Relaxed point defects in Fe2S3O12 (R-3)

Each is one defect in a periodic cell, named by the atoms that it adds and removes. Nearby atoms may have rearranged, and its site needn't be the most stable one. Unless it was free, the lattice is the bulk crystal's, which may come from another functional.

One O vacancy (Fe16O95S24), relaxed in r2SCAN+rVV10:
135
Lattice="-8.1807 -4.7231 7.4308 0 9.4463 7.4308 -16.3614 9.4463 7.4308" pbc="T T T"
S -2.932 0.297 1.882
O -1.538 0.638 2.236
O -3.864 0.744 2.938
O -5.586 2.98 2.909
O -2.801 3.343 2.909
Fe -4.089 2.364 4.084
O -5.388 1.35 5.18
O -4.312 3.977 5.201
S -5.804 -0.018 5.543
S -5.281 5.026 5.575
S -1.599 6.879 5.624
O -9.192 3.512 5.716
O -6.627 4.443 5.678
O -8.7 6.191 5.684
O -8.932 -1.471 6.834
O -6.535 0.064 6.818
O -9.078 1.379 6.828
O -13.094 5.643 6.835
O -10.608 7.124 6.818
O -2.518 7.141 6.802
O -13.064 8.495 6.788
O -5.06 8.453 6.837
Fe -8.16 4.725 6.925
O -4.876 5.572 6.879
Fe -8.178 0 7.926
Fe -12.252 7.088 7.924
Fe -4.082 7.084 7.913
O -7.28 3.318 8.005
O -7.409 6.186 8.018
O -9.783 4.666 8.067
O -7.628 -1.481 9.141
O -7.14 1.199 9.136
O -11.717 5.609 9.141
O -13.873 7.369 9.058
O -9.725 0.258 9.152
O -3.553 5.59 9.152
S -15.222 6.806 9.198
O -5.634 7.327 9.174
O -11.274 8.301 9.155
O -3.071 8.291 9.164
S -11.064 -0.331 9.303
S -15.145 2.681 9.333
S -6.996 2.655 9.289
S -10.547 4.732 9.323
S -6.974 6.747 9.313
S -11.101 9.755 9.299
O -10.994 3.363 9.64
O -16.164 7.855 9.619
O -12.032 0.715 9.679
O -5.605 2.982 9.658
O -7.942 7.808 9.672
O -9.709 10.056 9.675
O -15.044 10.472 9.675
O -6.888 10.48 9.672
O -13.783 2.977 9.772
O -15.163 5.708 10.18
O -16.161 3.131 10.306
O -7.945 3.094 10.329
O -6.932 5.698 10.346
O -12.046 10.221 10.335
O -13.754 12.435 10.317
O -17.904 5.339 10.395
O -9.727 5.286 10.418
O -10.977 12.847 10.386
Fe -12.167 2.321 10.842
Fe -8.172 9.431 10.767
Fe -16.368 9.481 10.756
Fe -16.353 4.736 11.497
Fe -12.275 11.819 11.511
Fe -8.194 4.663 11.557
O -10.648 1.669 11.909
O -9.443 8.428 11.939
O -17.641 8.466 11.913
O -14.874 8.838 11.925
O -6.654 8.832 11.924
O -8.418 11.049 11.937
O -16.579 11.106 11.93
O -13.5 1.367 11.983
O -12.401 3.941 11.997
O -14.778 4.12 12.494
O -17.627 3.703 12.625
O -8.408 6.329 12.629
O -16.563 6.384 12.583
O -13.575 10.784 12.587
O -18.905 11.226 12.635
O -10.754 11.21 12.615
O -12.637 13.434 12.628
O -9.292 3.55 12.691
S -21.559 4.437 12.944
S -18.059 2.334 12.97
S -13.409 4.406 12.971
S -17.542 7.426 12.958
S -9.368 7.387 12.986
S -13.997 9.421 12.962
S -9.353 11.507 12.982
S -17.513 11.557 12.982
S -13.53 14.551 12.97
O -21.426 5.894 13.102
O -13.257 5.86 13.131
O -18.869 6.82 13.125
O -10.712 6.808 13.14
O -20.975 8.58 13.137
O -12.82 8.555 13.109
O -17.369 13.023 13.129
O -14.932 14.085 13.069
O -17.104 8.021 14.232
O -14.709 9.518 14.248
Fe -20.435 7.087 14.338
Fe -12.267 7.082 14.346
O -17.196 10.911 14.268
Fe -16.343 14.114 14.429
O -15.692 15.747 15.309
O -19.552 5.697 15.445
O -22.093 7.005 15.432
O -13.922 7.024 15.446
O -11.504 8.541 15.45
Fe -16.347 9.465 15.358
O -11.42 5.685 15.466
O -19.673 8.52 15.477
O -15.349 12.835 15.465
O -17.965 14.124 15.493
O -15.813 7.988 16.58
O -17.904 9.727 16.57
O -15.321 10.685 16.555
S -22.805 7.11 16.717
S -14.636 7.116 16.73
S -19.239 9.135 16.741
S -18.731 14.197 16.756
O -20.211 10.189 17.083
O -19.127 12.813 17.078
Fe -20.425 11.828 18.178
O -18.92 11.205 19.347
O -20.613 13.453 19.323
O -21.703 10.869 19.359
O -22.943 13.543 20.018
